Relaxed crystal structures

GdRhH3 (Pm-3m), relaxed in r2SCAN:
{"group": "Pm-3m", "cell": {"a": 3.673}, "sites": [["Gd", "1a", 0, 0, 0], ["Rh", "1b", 0.5, 0.5, 0.5], ["H", "3c", 0, 0.5, 0.5]]}

GdRh2H3 (R-3m), relaxed in r2SCAN:
{"group": "R-3m", "cell": {"a": 5.348, "c": 15.655}, "sites": [["Gd", "6c", 0, 0, 0.3991], ["Rh", "3a", 0, 0, 0], ["Rh", "9d", 0.5, 0, 0.5], ["H", "18h", 0.1662, 0.8338, 0.7231]]}

GdNi5H3 (P31m), relaxed in r2SCAN:
{"group": "P31m", "cell": {"a": 5.002, "c": 4.17}, "sites": [["Gd", "1a", 0, 0, 0], ["Ni", "2b", "1/3", "2/3", 0.1], ["Ni", "3c", 0.4943, 0, 0.6197], ["H", "3c", 0.4131, 0, 0.2502]]}

GdRh5H3 (P31m), relaxed in r2SCAN:
{"group": "P31m", "cell": {"a": 5.302, "c": 4.522}, "sites": [["Gd", "1a", 0, 0, 0], ["Rh", "2b", "1/3", "2/3", 0.1627], ["Rh", "3c", 0.4871, 0, 0.6738], ["H", "3c", 0.3698, 0, 0.3063]]}

GdRh3H4 (Pm-3n), relaxed in r2SCAN:
{"group": "Pm-3n", "cell": {"a": 5.391}, "sites": [["Gd", "2a", 0, 0, 0], ["Rh", "6c", 0.25, 0, 0.5], ["H", "8e", 0.25, 0.25, 0.25]]}

Gd2Rh11H7 (P4/mmm), relaxed in r2SCAN:
{"group": "P4/mmm", "cell": {"a": 3.78, "c": 16.297}, "sites": [["Gd", "2g", 0, 0, 0.1209], ["Rh", "1c", 0.5, 0.5, 0], ["Rh", "4i", 0, 0.5, 0.2614], ["Rh", "2g", 0, 0, 0.3804], ["Rh", "2h", 0.5, 0.5, 0.3773], ["Rh", "2e", 0, 0.5, 0.5], ["H", "2f", 0, 0.5, 0], ["H", "2h", 0.5, 0.5, 0.1022], ["H", "2h", 0.5, 0.5, 0.2303], ["H", "1b", 0, 0, 0.5]]}

GdRh5H3 (P-6m2), relaxed in r2SCAN:
{"group": "P-6m2", "cell": {"a": 5.351, "c": 4.328}, "sites": [["Gd", "1a", 0, 0, 0], ["Rh", "1c", "1/3", "2/3", 0], ["Rh", "1e", "2/3", "1/3", 0], ["Rh", "3k", 0.5051, 0.4949, 0.5], ["H", "3k", 0.134, 0.866, 0.5]]}

GdRh5H4 (P1), relaxed in r2SCAN:
{"group": "P1", "cell": {"a": 5.301, "b": 5.364, "c": 4.54, "alpha": 89.81, "beta": 90.93, "gamma": 118.8}, "sites": [["Gd", "1a", 0.985, 0.015, 0.085], ["Rh", "1a", 0.3113, 0.6685, 0.1898], ["Rh", "1a", 0.6485, 0.3579, 0.1889], ["Rh", "1a", 0.4693, 0.0191, 0.7037], ["Rh", "1a", 0.9724, 0.4931, 0.7078], ["Rh", "1a", 0.4901, 0.5306, 0.7128], ["H", "1a", 0.4123, 0.0186, 0.3175], ["H", "1a", -0.0201, 0.3943, 0.3398], ["H", "1a", 0.6077, 0.6429, 0.3516], ["H", "1a", 0.1063, 0.8536, 0.6561]]}

GdRh5H4 (Cccm), relaxed in r2SCAN:
{"group": "Cccm", "cell": {"a": 9.204, "b": 5.5, "c": 8.876}, "sites": [["Gd", "4a", 0, 0, 0.25], ["Rh", "8g", 0.3531, 0, 0.25], ["Rh", "4d", 0, 0.5, 0], ["Rh", "4e", 0.25, 0.25, 0], ["Rh", "4f", 0.25, 0.75, 0], ["H", "8k", 0.25, 0.25, 0.2033], ["H", "8l", 0.1348, -0.0017, 0]]}
